Relaxed structures: Fm-3m K2O(110) on P-43m Cu3TaS4(110)

3 cells of K2O(110) on 2 of Cu3TaS4(110), with [1-1-2] along [1-10]; the film is strained by −0.6% and −0.6% in the plane and +0.7% along its normal. The learned potential PET-MAD placed the film on the substrate, for up to three pairs of terminations. DFT then relaxed up to 6 Å on each side of the interface, with the rest of the substrate held and the rest of the film rigid, and the same atoms of each slab alone.

The interface (30 Cu, 54 K, 27 O, 40 S and 10 Ta atoms), relaxed in r2SCAN+rVV10:
161
Lattice="0 7.7047 0 -10.8961 0 0 0 0 51.84" pbc="T T F"
S -6.725 4.212 6.574
S -1.277 4.212 6.574
Cu -7.927 6 7.025
Cu -2.478 6 7.025
S -9.53 2.035 8.433
S -4.082 2.035 8.433
Ta -8.155 3.852 8.389
Ta -2.707 3.852 8.389
Cu -10.88 3.923 8.488
Cu -5.432 3.923 8.488
S -9.494 5.798 8.575
S -4.046 5.798 8.575
Cu -8.243 1.918 10.35
Cu -2.795 1.918 10.35
S -6.86 3.804 10.305
S -1.412 3.804 10.305
Cu -8.118 5.724 10.426
Cu -2.67 5.724 10.426
S -6.843 7.703 10.424
S -1.395 7.703 10.424
Ta -8.172 0 12.304
Cu -5.448 0 12.304
Ta -2.724 0 12.304
Cu 0 0 12.304
S -9.505 1.885 12.304
S -4.057 1.885 12.304
S -9.505 5.819 12.304
S -4.057 5.819 12.304
S -6.839 0 14.19
S -1.391 0 14.19
Cu -8.172 1.926 14.23
Cu -2.724 1.926 14.23
Cu -8.172 5.779 14.23
Cu -2.724 5.779 14.23
S -6.839 3.852 14.271
S -1.391 3.852 14.271
S -9.505 1.967 16.156
S -4.057 1.967 16.156
Ta -8.172 3.852 16.156
Cu -5.448 3.852 16.156
Ta -2.724 3.852 16.156
Cu 0 3.852 16.156
S -9.505 5.738 16.156
S -4.057 5.738 16.156
S -6.839 3.852 18.042
S -1.391 3.852 18.042
S -6.839 0 18.123
S -1.391 0 18.123
Cu -8.172 1.926 18.083
Cu -2.724 1.926 18.083
Cu -8.172 5.779 18.083
Cu -2.724 5.779 18.083
Ta -8.172 0 20.009
Cu -5.448 0 20.009
Ta -2.724 0 20.009
Cu 0 0 20.009
S -9.505 1.885 20.009
S -4.057 1.885 20.009
S -9.505 5.819 20.009
S -4.057 5.819 20.009
Cu -8.063 1.974 21.889
S -6.806 3.931 21.941
Cu -2.663 5.707 21.933
Cu -8.194 5.779 21.886
S -6.824 7.703 21.884
S -1.404 7.693 21.902
Cu -2.848 1.908 21.968
S -1.44 3.744 22.013
S -9.681 5.661 23.69
Cu -10.862 3.561 23.785
Ta -8.145 3.947 23.834
Cu -5.427 3.974 23.825
S -3.967 5.738 23.847
S -9.25 1.936 23.858
S -4.193 2.016 23.854
Ta -2.689 3.733 23.976
K -0.245 0.107 25.449
Cu -2.78 5.917 25.614
Cu -8.495 6.043 25.583
S -1.248 3.159 25.679
S -6.887 4.429 25.673
O -8.96 7.161 26.958
K -5.973 7.232 26.984
K -8.121 1.957 27.086
O -1.945 6.412 27.058
K -3.072 1.123 27.262
K -10.589 5.058 27.445
K -4.525 4.136 27.561
O -5.595 1.893 27.78
K -10.432 0.799 29.162
K -8.198 6.054 29.259
O -9.504 3.462 29.355
O -5.566 5.883 29.412
K -2.861 6.27 29.473
K -6.757 3.374 29.558
K -1.267 3.426 29.556
O -2.126 1.075 29.754
K -4.836 0.806 29.856
K -10.254 4.806 31.649
O -9.362 7.322 31.616
K -8.604 2.172 31.667
K -4.83 4.773 31.692
O -2.092 4.816 31.715
K -6.73 7.306 31.783
K -1.166 7.398 31.786
O -5.863 2.2 31.859
K -3.068 2.279 31.854
K -10.321 0.945 33.991
K -4.873 0.945 33.991
O -2.149 0.945 33.991
O -9.413 3.513 33.991
K -6.689 3.513 33.991
K -1.241 3.513 33.991
K -8.505 6.082 33.991
O -5.781 6.082 33.991
K -3.057 6.082 33.991
K -8.505 2.229 36.245
O -5.781 2.229 36.245
K -3.057 2.229 36.245
K -10.321 4.797 36.245
K -4.873 4.797 36.245
O -2.149 4.797 36.245
O -9.413 7.366 36.245
K -6.689 7.366 36.245
K -1.241 7.366 36.245
K -10.321 0.945 38.499
K -4.873 0.945 38.499
O -2.149 0.945 38.499
O -9.413 3.513 38.499
K -6.689 3.513 38.499
K -1.241 3.513 38.499
K -8.505 6.082 38.499
O -5.781 6.082 38.499
K -3.057 6.082 38.499
K -8.505 2.229 40.752
O -5.781 2.229 40.752
K -3.057 2.229 40.752
K -10.321 4.797 40.752
K -4.873 4.797 40.752
O -2.149 4.797 40.752
O -9.413 7.366 40.752
K -6.689 7.366 40.752
K -1.241 7.366 40.752
K -4.867 0.933 42.977
K -10.325 0.953 42.979
K -6.693 3.521 42.979
K -1.235 3.501 42.977
K -8.499 6.069 42.977
K -3.061 6.089 42.979
O -2.145 0.943 43.114
O -9.409 3.511 43.114
O -5.777 6.08 43.114
O -5.782 2.224 45.042
O -2.149 4.792 45.042
O -9.414 7.361 45.042
K -8.463 2.162 45.317
K -3.109 2.293 45.321
K -4.831 4.73 45.317
K -10.373 4.861 45.321
K -1.199 7.298 45.317
K -6.741 7.43 45.321

The strained slab of Fm-3m K2O(110) alone (54 K and 27 O atoms), relaxed in r2SCAN+rVV10:
81
Lattice="0 7.7047 0 -10.8961 0 0 0 0 32" pbc="T T F"
K -8.457 2.165 6.935
K -3.101 2.304 6.934
K -4.825 4.733 6.935
K -10.365 4.872 6.934
K -1.193 7.301 6.935
K -6.733 7.44 6.934
O -5.788 2.232 7.226
O -2.156 4.8 7.226
O -9.42 7.369 7.226
O -2.156 0.954 9.136
O -9.42 3.522 9.136
O -5.788 6.09 9.136
K -4.87 0.948 9.283
K -10.332 0.965 9.278
K -6.7 3.533 9.278
K -1.238 3.516 9.283
K -8.502 6.084 9.283
K -3.068 6.101 9.278
K -8.514 2.243 11.486
O -5.79 2.24 11.544
K -3.063 2.241 11.488
K -10.327 4.809 11.488
K -4.881 4.811 11.486
O -2.158 4.809 11.544
O -9.422 7.377 11.544
K -6.694 7.377 11.488
K -1.249 7.379 11.486
K -10.331 0.959 13.735
K -4.883 0.959 13.735
O -2.159 0.959 13.735
O -9.423 3.527 13.735
K -6.699 3.527 13.735
K -1.251 3.527 13.735
K -8.515 6.095 13.735
O -5.791 6.095 13.735
K -3.067 6.095 13.735
K -8.515 2.243 15.989
O -5.791 2.243 15.989
K -3.067 2.243 15.989
K -10.331 4.811 15.989
K -4.883 4.811 15.989
O -2.159 4.811 15.989
O -9.423 7.38 15.989
K -6.699 7.38 15.989
K -1.251 7.38 15.989
K -10.331 0.959 18.243
K -4.883 0.959 18.243
O -2.159 0.959 18.243
O -9.423 3.527 18.243
K -6.699 3.527 18.243
K -1.251 3.527 18.243
K -8.515 6.095 18.243
O -5.791 6.095 18.243
K -3.067 6.095 18.243
K -8.515 2.243 20.497
O -5.791 2.243 20.497
K -3.067 2.243 20.497
K -10.331 4.811 20.497
K -4.883 4.811 20.497
O -2.159 4.811 20.497
O -9.423 7.38 20.497
K -6.699 7.38 20.497
K -1.251 7.38 20.497
K -4.877 0.947 22.722
K -10.335 0.967 22.723
K -6.703 3.535 22.723
K -1.245 3.515 22.722
K -8.509 6.083 22.722
K -3.071 6.103 22.723
O -2.155 0.957 22.859
O -9.419 3.525 22.859
O -5.787 6.093 22.859
O -5.792 2.238 24.786
O -2.159 4.806 24.786
O -9.424 7.374 24.786
K -8.473 2.176 25.062
K -3.119 2.307 25.066
K -4.841 4.744 25.062
K -10.383 4.875 25.066
K -1.209 7.312 25.062
K -6.751 7.444 25.066
